Relaxed structures from a DFT study of these cases:
- dicarbonyl(cyclopentadienyl)(ethyl)ruthenium adsorbed on bare W(110)
- the reaction RuCpEt(CO)2 → C9H9O2Ru* + H* (by C-H scission; RuCpEt(CO)2 = dicarbonyl(cyclopentadienyl)(ethyl)ruthenium) on bare W(110)
- the reaction RuCpEt(CO)2 → Ru(C5H5)Et(CO)* + CO* (RuCpEt(CO)2 = dicarbonyl(cyclopentadienyl)(ethyl)ruthenium) on bare W(110)
- the reaction RuCpEt(CO)2 → Ru(C5H5)(CO)2* + Et* (RuCpEt(CO)2 = dicarbonyl(cyclopentadienyl)(ethyl)ruthenium) on bare W(110)

They can include metastable forms and reference structures, such as a clean host or a free molecule. Learned potentials proposed many of the starting structures, and made any amorphous part.

A slab (C9H10O2RuW64), relaxed in r2SCAN+rVV10 with the first 32 atoms held:
86
Lattice="10.9511 0 0 -3.6504 10.3248 0 0 0 27.5" pbc="T T F"
W 0.913 1.291 6
W 3.65 1.291 6
W 6.388 1.291 6
W 9.126 1.291 6
W 0 3.872 6
W 2.738 3.872 6
W 5.476 3.872 6
W 8.213 3.872 6
W -0.913 6.453 6
W 1.825 6.453 6
W 4.563 6.453 6
W 7.301 6.453 6
W -1.825 9.034 6
W 0.913 9.034 6
W 3.65 9.034 6
W 6.388 9.034 6
W 0 0 8.235
W 2.738 0 8.235
W 5.476 0 8.235
W 8.213 0 8.235
W -0.913 2.581 8.235
W 1.825 2.581 8.235
W 4.563 2.581 8.235
W 7.301 2.581 8.235
W -1.825 5.162 8.235
W 0.913 5.162 8.235
W 3.65 5.162 8.235
W 6.388 5.162 8.235
W -2.738 7.744 8.235
W 0 7.744 8.235
W 2.738 7.744 8.235
W 5.476 7.744 8.235
W 2.705 3.845 10.434
W 6.394 9.051 10.448
W 0.91 1.286 10.475
W 3.653 1.279 10.464
W 6.392 1.299 10.478
W 9.119 1.299 10.483
W -0.011 3.861 10.461
W 5.477 3.874 10.476
W 8.199 3.886 10.491
W -0.902 6.444 10.483
W 1.823 6.458 10.515
W 4.552 6.468 10.482
W 7.288 6.46 10.487
W -1.816 9.032 10.471
W 0.939 9.025 10.494
W 3.663 9.034 10.481
W -0.002 0.003 12.618
W 2.729 0.031 12.64
W 5.48 0.015 12.612
W 8.223 0.006 12.62
W -0.901 2.602 12.632
W 1.832 2.568 12.613
W 4.573 2.57 12.632
W 3.639 5.053 12.59
W 9.099 5.177 12.629
W -2.726 7.761 12.603
W 7.282 2.623 12.651
W -0.076 7.81 12.708
W 5.465 7.793 12.671
W 0.906 5.179 12.75
W 6.415 5.177 12.751
W 2.797 7.745 12.911
C 4.39 6.342 13.994
C 0.715 6.496 14.313
O 5.683 6.493 14.405
H 2.489 8.864 14.432
O -0.031 7.399 14.819
Ru 2.653 6.006 15.056
C 2.664 8.122 15.341
H 1.821 3.124 15.571
H 4.806 8.414 15.692
H 4.433 3.755 15.767
H 1.715 8.332 15.837
H 3.802 9.818 16.048
C 2.233 3.987 16.074
C 3.839 8.723 16.089
C 3.611 4.313 16.191
H 0.409 5.042 16.818
C 1.485 4.989 16.758
C 3.72 5.525 16.942
H 3.801 8.438 17.144
H 4.639 6.026 17.203
C 2.396 5.928 17.298
H 2.128 6.812 17.857

A slab (C9H10O2RuW64), relaxed in r2SCAN+rVV10 with the first 32 atoms held:
86
Lattice="10.9511 0 0 -3.6504 10.3248 0 0 0 27.5" pbc="T T F"
W 0.913 1.291 6
W 3.65 1.291 6
W 6.388 1.291 6
W 9.126 1.291 6
W 0 3.872 6
W 2.738 3.872 6
W 5.476 3.872 6
W 8.213 3.872 6
W -0.913 6.453 6
W 1.825 6.453 6
W 4.563 6.453 6
W 7.301 6.453 6
W -1.825 9.034 6
W 0.913 9.034 6
W 3.65 9.034 6
W 6.388 9.034 6
W 0 0 8.235
W 2.738 0 8.235
W 5.476 0 8.235
W 8.213 0 8.235
W -0.913 2.581 8.235
W 1.825 2.581 8.235
W 4.563 2.581 8.235
W 7.301 2.581 8.235
W -1.825 5.162 8.235
W 0.913 5.162 8.235
W 3.65 5.162 8.235
W 6.388 5.162 8.235
W -2.738 7.744 8.235
W 0 7.744 8.235
W 2.738 7.744 8.235
W 5.476 7.744 8.235
W 5.508 3.898 10.434
W -1.83 9.017 10.449
W 0.926 1.284 10.488
W 3.662 1.276 10.481
W 6.391 1.286 10.515
W 9.115 1.3 10.484
W 0.014 3.857 10.491
W 2.737 3.869 10.476
W 8.224 3.882 10.461
W -0.905 6.444 10.483
W 1.821 6.444 10.478
W 4.56 6.464 10.465
W 7.305 6.457 10.475
W 0.901 9.034 10.481
W 3.625 9.044 10.494
W 6.379 9.036 10.471
W -0.887 2.566 12.63
W 4.574 2.691 12.591
W 9.115 5.14 12.632
W 3.641 5.174 12.632
W 6.382 5.175 12.612
W -2.736 7.74 12.619
W -0.01 7.738 12.62
W 2.734 7.728 12.611
W 5.485 7.711 12.641
W 7.289 10.306 12.603
W 0.931 5.121 12.652
W -0.905 10.273 12.671
W 4.639 10.255 12.709
W 1.798 2.565 12.75
W 7.307 2.563 12.75
W 1.764 10.324 12.908
C 3.817 1.405 13.993
C 7.481 1.234 14.31
O 2.526 1.247 14.404
H 2.057 9.201 14.436
O 8.232 0.333 14.817
Ru 5.555 1.734 15.057
C 1.881 9.941 15.344
H 6.497 4.565 15.588
H 3.853 4.057 15.732
H -0.265 9.67 15.686
H 2.827 9.728 15.847
H 0.722 8.251 16.034
C 6.034 3.725 16.084
C 0.697 9.347 16.084
C 4.64 3.461 16.17
C 6.721 2.693 16.789
C 4.461 2.257 16.922
H 7.791 2.59 16.876
H 0.732 9.624 17.141
H 3.516 1.795 17.159
C 5.755 1.8 17.311
H 5.969 0.906 17.877

A slab (C9H10O2RuW64), relaxed in r2SCAN+rVV10 with the first 32 atoms held:
86
Lattice="10.9511 0 0 -3.6504 10.3248 0 0 0 27.5" pbc="T T F"
W 0.913 1.291 6
W 3.65 1.291 6
W 6.388 1.291 6
W 9.126 1.291 6
W 0 3.872 6
W 2.738 3.872 6
W 5.476 3.872 6
W 8.213 3.872 6
W -0.913 6.453 6
W 1.825 6.453 6
W 4.563 6.453 6
W 7.301 6.453 6
W -1.825 9.034 6
W 0.913 9.034 6
W 3.65 9.034 6
W 6.388 9.034 6
W 0 0 8.235
W 2.738 0 8.235
W 5.476 0 8.235
W 8.213 0 8.235
W -0.913 2.581 8.235
W 1.825 2.581 8.235
W 4.563 2.581 8.235
W 7.301 2.581 8.235
W -1.825 5.162 8.235
W 0.913 5.162 8.235
W 3.65 5.162 8.235
W 6.388 5.162 8.235
W -2.738 7.744 8.235
W 0 7.744 8.235
W 2.738 7.744 8.235
W 5.476 7.744 8.235
W 0.895 1.301 10.483
W 3.627 1.307 10.481
W 6.374 1.268 10.455
W 9.116 1.276 10.474
W 8.193 3.839 10.453
W -0.004 3.876 10.501
W 2.721 3.884 10.482
W 5.479 3.859 10.493
W 4.586 6.441 10.486
W -0.891 6.482 10.453
W 1.834 6.468 10.474
W 7.302 6.451 10.496
W -1.814 9.036 10.492
W 3.667 9.022 10.478
W 6.406 9.016 10.486
W 0.928 9.055 10.454
W 2.729 0.047 12.622
W 5.472 0.002 12.607
W 4.517 2.574 12.623
W 3.663 5.152 12.628
W 9.109 5.18 12.56
W 2.754 7.745 12.622
W -3.637 10.312 12.632
W 4.568 10.309 12.622
W 7.275 2.517 12.672
W 9.98 2.529 12.728
W 1.773 2.608 12.693
W 6.368 5.13 12.739
W 0.943 5.236 12.727
W 5.542 7.696 12.657
W -2.716 7.78 12.743
W 0.05 7.786 12.669
C 8.609 3.668 14.054
C -0.631 6.192 14.053
O 7.261 3.76 14.361
O -1.158 7.432 14.368
H 1.952 2.329 14.809
Ru -0.716 4.416 14.99
C 1.205 2.97 15.328
H 8.039 5.934 15.349
H 2.299 4.902 15.569
H -0.379 1.48 15.838
C 1.481 4.263 15.867
C 0.07 2.447 16.019
C 8.65 5.431 16.095
H 8.057 4.614 16.504
H -1.163 7.145 16.814
C 0.52 4.546 16.86
C -0.361 3.411 16.958
C -1.891 6.415 17.169
H 0.494 5.433 17.469
H 8.174 6.979 17.483
H 9.774 3.298 17.653
H -1.496 5.929 18.064

A slab (C9H10O2RuW64), relaxed in r2SCAN+rVV10 with the first 32 atoms held:
86
Lattice="10.9511 0 0 -3.6504 10.3248 0 0 0 27.5" pbc="T T F"
W 0.913 1.291 6
W 3.65 1.291 6
W 6.388 1.291 6
W 9.126 1.291 6
W 0 3.872 6
W 2.738 3.872 6
W 5.476 3.872 6
W 8.213 3.872 6
W -0.913 6.453 6
W 1.825 6.453 6
W 4.563 6.453 6
W 7.301 6.453 6
W -1.825 9.034 6
W 0.913 9.034 6
W 3.65 9.034 6
W 6.388 9.034 6
W 0 0 8.235
W 2.738 0 8.235
W 5.476 0 8.235
W 8.213 0 8.235
W -0.913 2.581 8.235
W 1.825 2.581 8.235
W 4.563 2.581 8.235
W 7.301 2.581 8.235
W -1.825 5.162 8.235
W 0.913 5.162 8.235
W 3.65 5.162 8.235
W 6.388 5.162 8.235
W -2.738 7.744 8.235
W 0 7.744 8.235
W 2.738 7.744 8.235
W 5.476 7.744 8.235
W 0.015 3.91 10.45
W 0.902 1.296 10.486
W 3.647 1.29 10.472
W 6.385 1.271 10.471
W 9.119 1.282 10.485
W 2.737 3.885 10.479
W 5.491 3.86 10.481
W 8.213 3.86 10.485
W 4.577 6.438 10.477
W 7.308 6.446 10.481
W -0.896 6.463 10.478
W 1.841 6.46 10.469
W -1.847 9.046 10.477
W 0.899 9.036 10.479
W 3.635 9.017 10.458
W 6.376 9.043 10.497
W 2.692 0.01 12.643
W 1.863 2.563 12.622
W 4.591 2.565 12.626
W -0.826 2.652 12.63
W 3.659 5.143 12.64
W 2.743 7.738 12.61
W 5.477 7.69 12.62
W -0.017 7.774 12.61
W 8.183 7.768 12.639
W 1.824 10.315 12.63
W 7.292 2.527 12.721
W 6.378 5.144 12.681
W 9.089 5.201 12.683
W 4.508 10.296 12.682
W 7.284 10.308 12.75
W 0.959 5.174 12.751
C 8.93 1.604 14.002
O 9.402 0.334 14.348
C -0.662 4.569 14.273
O 0.449 4.977 14.78
Ru 8.818 3.393 15.011
H 6.211 5.273 15.015
H 0.292 2.159 15.201
H 5.86 2.641 15.517
C 6.886 4.626 15.585
C 6.656 3.258 15.908
C -0.354 2.527 16.002
H 8.416 6.081 16.31
H 0.138 3.396 16.436
C 7.996 5.088 16.351
H 9.778 0.609 16.631
C 7.643 2.861 16.843
C 10.375 1.433 17.022
C 8.46 4.008 17.134
H 0.398 1.016 17.303
H 7.726 1.886 17.294
H 9.278 4.045 17.835
H 9.911 1.795 17.943

A slab (C9H10O2RuW64), relaxed in r2SCAN+rVV10 with the first 32 atoms held:
86
Lattice="10.9511 0 0 -3.6504 10.3248 0 0 0 27.5" pbc="T T F"
W 0.913 1.291 6
W 3.65 1.291 6
W 6.388 1.291 6
W 9.126 1.291 6
W 0 3.872 6
W 2.738 3.872 6
W 5.476 3.872 6
W 8.213 3.872 6
W -0.913 6.453 6
W 1.825 6.453 6
W 4.563 6.453 6
W 7.301 6.453 6
W -1.825 9.034 6
W 0.913 9.034 6
W 3.65 9.034 6
W 6.388 9.034 6
W 0 0 8.235
W 2.738 0 8.235
W 5.476 0 8.235
W 8.213 0 8.235
W -0.913 2.581 8.235
W 1.825 2.581 8.235
W 4.563 2.581 8.235
W 7.301 2.581 8.235
W -1.825 5.162 8.235
W 0.913 5.162 8.235
W 3.65 5.162 8.235
W 6.388 5.162 8.235
W -2.738 7.744 8.235
W 0 7.744 8.235
W 2.738 7.744 8.235
W 5.476 7.744 8.235
W 3.636 1.28 10.449
W 7.315 6.493 10.434
W 0.902 1.294 10.483
W 6.377 1.301 10.487
W 9.108 1.299 10.491
W -0.007 3.865 10.478
W 2.742 3.86 10.481
W 5.457 3.878 10.482
W 8.211 3.87 10.476
W 1.843 6.432 10.494
W -0.901 6.454 10.464
W 4.558 6.454 10.515
W -1.823 9.039 10.475
W 0.918 9.026 10.471
W 3.662 9.027 10.483
W 6.394 9.048 10.462
W 2.734 0 12.619
W 8.19 0.02 12.629
W 1.824 2.57 12.62
W -1.811 5.157 12.632
W 0.899 5.154 12.611
W 6.488 5.21 12.59
W -2.724 7.742 12.613
W -0.034 7.742 12.641
W 1.812 10.307 12.603
W 7.284 10.307 12.632
W 4.512 2.573 12.671
W 7.295 2.551 12.75
W 9.994 2.585 12.651
W 5.457 7.744 12.75
W 2.648 7.793 12.708
W 3.669 5.105 12.91
C 5.526 4.07 13.994
C 4.147 7.473 14.312
O 5.81 2.801 14.404
H 2.512 5.015 14.433
O 3.047 7.879 14.818
Ru 5.258 5.82 15.056
C 3.269 5.094 15.341
H 7.638 7.628 15.582
H 3.733 2.984 15.695
H 8.004 4.961 15.74
H 2.753 5.916 15.842
H 2.063 3.437 16.028
C 3.102 3.782 16.085
C 6.99 6.922 16.08
C 7.187 5.518 16.174
C 5.789 7.245 16.779
C 6.103 4.966 16.926
H 5.348 8.227 16.859
H 3.342 3.914 17.143
H 5.969 3.923 17.17
C 5.252 6.046 17.307
H 4.336 5.966 17.871

A slab (C9H10O2RuW64), relaxed in r2SCAN+rVV10 with the first 32 atoms held:
86
Lattice="10.9511 0 0 -3.6504 10.3248 0 0 0 27.5" pbc="T T F"
W 0.913 1.291 6
W 3.65 1.291 6
W 6.388 1.291 6
W 9.126 1.291 6
W 0 3.872 6
W 2.738 3.872 6
W 5.476 3.872 6
W 8.213 3.872 6
W -0.913 6.453 6
W 1.825 6.453 6
W 4.563 6.453 6
W 7.301 6.453 6
W -1.825 9.034 6
W 0.913 9.034 6
W 3.65 9.034 6
W 6.388 9.034 6
W 0 0 8.235
W 2.738 0 8.235
W 5.476 0 8.235
W 8.213 0 8.235
W -0.913 2.581 8.235
W 1.825 2.581 8.235
W 4.563 2.581 8.235
W 7.301 2.581 8.235
W -1.825 5.162 8.235
W 0.913 5.162 8.235
W 3.65 5.162 8.235
W 6.388 5.162 8.235
W -2.738 7.744 8.235
W 0 7.744 8.235
W 2.738 7.744 8.235
W 5.476 7.744 8.235
W 0.926 1.29 10.473
W 3.66 1.284 10.477
W 6.393 1.285 10.479
W 9.146 1.296 10.477
W -0.003 3.872 10.481
W 2.734 3.859 10.463
W 5.46 3.879 10.484
W 8.208 3.87 10.465
W 1.832 6.431 10.474
W -0.911 6.455 10.467
W 4.556 6.452 10.493
W 7.293 6.462 10.482
W -1.835 9.046 10.481
W 0.918 9.032 10.475
W 3.644 9.027 10.475
W 6.383 9.055 10.475
W -0.917 2.605 12.611
W 1.836 2.571 12.616
W 4.577 2.577 12.632
W 7.301 2.592 12.64
W 6.447 5.14 12.629
W -1.828 5.169 12.639
W 0.916 5.162 12.617
W -2.719 7.723 12.625
W 0.017 7.742 12.625
W -0.906 10.311 12.641
W 5.448 0.023 12.687
W 8.176 0.021 12.676
W 5.504 7.708 12.717
W 2.703 7.787 12.659
W 3.63 5.15 12.764
W -3.618 10.311 12.759
C 4.195 6.808 14.162
C 5.681 9.833 14.301
O 3.894 5.659 14.74
O 6.787 10.216 14.812
H 5.249 0.186 15.047
Ru 4.168 8.647 15.037
H 6.659 7.528 15.214
H 1.243 7.873 15.518
C 2.261 9.861 15.626
C 2.03 8.487 15.929
C 5.983 7.817 16.025
H 7.433 0.984 16.386
C 3.364 10.314 16.407
H 5.282 5.818 16.536
H 6.42 8.69 16.505
C 3.011 8.077 16.865
C 5.81 6.661 16.981
C 3.824 9.22 17.175
H 6.804 6.303 17.276
H 3.104 7.089 17.284
H 5.293 6.944 17.901
H 4.64 9.244 17.879

A slab (C9H10O2RuW64), relaxed in r2SCAN+rVV10 with the first 32 atoms held:
86
Lattice="10.9511 0 0 -3.6504 10.3248 0 0 0 27.5" pbc="T T F"
W 0.913 1.291 6
W 3.65 1.291 6
W 6.388 1.291 6
W 9.126 1.291 6
W 0 3.872 6
W 2.738 3.872 6
W 5.476 3.872 6
W 8.213 3.872 6
W -0.913 6.453 6
W 1.825 6.453 6
W 4.563 6.453 6
W 7.301 6.453 6
W -1.825 9.034 6
W 0.913 9.034 6
W 3.65 9.034 6
W 6.388 9.034 6
W 0 0 8.235
W 2.738 0 8.235
W 5.476 0 8.235
W 8.213 0 8.235
W -0.913 2.581 8.235
W 1.825 2.581 8.235
W 4.563 2.581 8.235
W 7.301 2.581 8.235
W -1.825 5.162 8.235
W 0.913 5.162 8.235
W 3.65 5.162 8.235
W 6.388 5.162 8.235
W -2.738 7.744 8.235
W 0 7.744 8.235
W 2.738 7.744 8.235
W 5.476 7.744 8.235
W 5.506 3.9 10.44
W -1.832 9.017 10.44
W 0.928 1.287 10.48
W 3.663 1.283 10.471
W 6.396 1.296 10.502
W 9.118 1.304 10.479
W 0.018 3.859 10.494
W 2.743 3.869 10.484
W 8.218 3.89 10.467
W -0.907 6.443 10.484
W 1.826 6.442 10.491
W 4.551 6.464 10.477
W 7.301 6.457 10.474
W 0.899 9.027 10.472
W 3.62 9.038 10.503
W 6.378 9.035 10.463
W -0.872 2.565 12.626
W 4.595 2.679 12.615
W 3.638 5.186 12.644
W 6.383 5.184 12.628
W -0.037 7.739 12.626
W 5.484 7.72 12.643
W 8.18 7.755 12.61
W -0.908 10.269 12.639
W 7.293 10.314 12.598
W 1.805 2.567 12.75
W 0.95 5.108 12.659
W 9.092 5.134 12.655
W 2.741 7.785 12.694
W 4.665 10.269 12.686
W 7.309 2.564 12.76
W 1.782 10.284 12.836
H -0.365 6.04 13.705
C 3.856 1.344 13.986
C 7.559 1.249 14.306
O 2.551 1.212 14.377
O 8.338 0.358 14.785
C 2.047 9.536 14.845
Ru 5.576 1.444 15.069
H 3.041 9.293 15.233
H -0.033 9.159 15.414
H 1.018 7.739 15.472
C 0.98 8.822 15.653
H 6.246 4.2 15.963
H 3.685 3.387 16.122
C 5.902 3.26 16.366
C 4.548 2.829 16.454
H 1.13 8.949 16.733
C 6.726 2.22 16.888
H 7.805 2.227 16.922
C 4.536 1.509 17.009
H 3.659 0.912 17.202
C 5.893 1.144 17.277
H 6.232 0.203 17.681

A slab (C9H10O2RuW64), relaxed in r2SCAN+rVV10 with the first 32 atoms held:
86
Lattice="10.9511 0 0 -3.6504 10.3248 0 0 0 27.5" pbc="T T F"
W 0.913 1.291 6
W 3.65 1.291 6
W 6.388 1.291 6
W 9.126 1.291 6
W 0 3.872 6
W 2.738 3.872 6
W 5.476 3.872 6
W 8.213 3.872 6
W -0.913 6.453 6
W 1.825 6.453 6
W 4.563 6.453 6
W 7.301 6.453 6
W -1.825 9.034 6
W 0.913 9.034 6
W 3.65 9.034 6
W 6.388 9.034 6
W 0 0 8.235
W 2.738 0 8.235
W 5.476 0 8.235
W 8.213 0 8.235
W -0.913 2.581 8.235
W 1.825 2.581 8.235
W 4.563 2.581 8.235
W 7.301 2.581 8.235
W -1.825 5.162 8.235
W 0.913 5.162 8.235
W 3.65 5.162 8.235
W 6.388 5.162 8.235
W -2.738 7.744 8.235
W 0 7.744 8.235
W 2.738 7.744 8.235
W 5.476 7.744 8.235
W 4.588 6.47 10.447
W 0.909 1.276 10.465
W 3.65 1.285 10.498
W 6.38 1.315 10.472
W 9.126 1.289 10.474
W 0.012 3.858 10.491
W 2.734 3.858 10.483
W 5.462 3.887 10.482
W 8.199 3.881 10.491
W -0.913 6.42 10.454
W 1.817 6.448 10.486
W 7.307 6.457 10.475
W -1.819 9.021 10.49
W 0.914 9.037 10.463
W 3.637 9.045 10.473
W 6.387 9.037 10.475
W 0.005 0.008 12.641
W 8.22 0.008 12.634
W 7.31 2.577 12.605
W 10.039 2.571 12.63
W -1.804 5.16 12.614
W 3.655 5.232 12.602
W -2.73 7.737 12.635
W 2.782 7.73 12.622
W 5.474 7.787 12.602
W -0.967 10.312 12.631
W 5.48 0.003 12.692
W 1.81 2.535 12.7
W 0.924 5.131 12.739
W 0.045 7.747 12.706
W 4.527 2.542 12.761
W 6.391 5.17 12.761
C 0.912 8.868 14.089
C 4.795 4.695 14.309
H 4.998 1.728 14.425
Ru 3.025 3.901 14.812
O 1.563 9.642 14.838
O 5.866 5.023 14.887
H 0.316 5.459 14.923
C 4.27 2.198 15.217
H 3.602 1.354 15.402
C 1.117 4.918 15.451
H 0.261 2.851 15.684
C 1.027 3.567 15.938
H 2.547 6.566 15.952
C 2.233 5.542 16.099
H 5.911 3.213 16.248
H 5.875 1.455 16.448
C 5.254 2.353 16.373
C 2.095 3.373 16.842
C 2.839 4.585 16.957
H 2.321 2.446 17.346
H 4.722 2.462 17.32
H 3.711 4.746 17.571

A slab (C9H10O2RuW64), relaxed in r2SCAN+rVV10 with the first 32 atoms held:
86
Lattice="10.9511 0 0 -3.6504 10.3248 0 0 0 27.5" pbc="T T F"
W 0.913 1.291 6
W 3.65 1.291 6
W 6.388 1.291 6
W 9.126 1.291 6
W 0 3.872 6
W 2.738 3.872 6
W 5.476 3.872 6
W 8.213 3.872 6
W -0.913 6.453 6
W 1.825 6.453 6
W 4.563 6.453 6
W 7.301 6.453 6
W -1.825 9.034 6
W 0.913 9.034 6
W 3.65 9.034 6
W 6.388 9.034 6
W 0 0 8.235
W 2.738 0 8.235
W 5.476 0 8.235
W 8.213 0 8.235
W -0.913 2.581 8.235
W 1.825 2.581 8.235
W 4.563 2.581 8.235
W 7.301 2.581 8.235
W -1.825 5.162 8.235
W 0.913 5.162 8.235
W 3.65 5.162 8.235
W 6.388 5.162 8.235
W -2.738 7.744 8.235
W 0 7.744 8.235
W 2.738 7.744 8.235
W 5.476 7.744 8.235
W 3.631 1.276 10.444
W 7.313 6.493 10.427
W 0.889 1.297 10.49
W 6.377 1.302 10.492
W 9.109 1.302 10.491
W 0.002 3.867 10.484
W 2.741 3.862 10.474
W 5.457 3.867 10.469
W 8.222 3.863 10.481
W 1.841 6.441 10.484
W -0.897 6.457 10.47
W 4.562 6.46 10.523
W -1.826 9.042 10.473
W 0.921 9.028 10.476
W 3.663 9.039 10.484
W 6.383 9.048 10.476
W 8.193 0.006 12.629
W 1.864 2.541 12.634
W -1.84 5.214 12.605
W 6.502 5.223 12.571
W -0.039 7.721 12.639
W -2.734 7.761 12.615
W -0.918 10.313 12.625
W 1.806 10.306 12.612
W 7.278 10.301 12.635
W 4.513 2.553 12.661
W 7.277 2.565 12.724
W 0.89 5.142 12.666
W 2.655 7.774 12.702
W 5.493 7.769 12.721
W 10.005 2.603 12.751
W 3.672 5.151 12.805
C 5.404 4.141 13.98
O 5.764 2.873 14.373
C 0.63 3.439 14.359
C 3.62 6.711 14.361
H 9.46 2.6 14.684
H 1.572 2.906 14.697
H 0.82 4.518 14.67
O 2.786 7.531 14.846
Ru 5.275 5.901 14.947
C -0.516 2.915 15.218
H -0.222 2.03 15.781
H 8.117 5.672 15.832
H 7.069 8.145 15.815
H -0.899 3.689 15.885
C 7.15 5.947 16.224
C 6.59 7.258 16.201
C 6.198 5.071 16.827
C 5.294 7.185 16.786
H 4.597 8.004 16.88
H 6.312 4.005 16.955
C 5.056 5.837 17.189
H 4.161 5.464 17.662
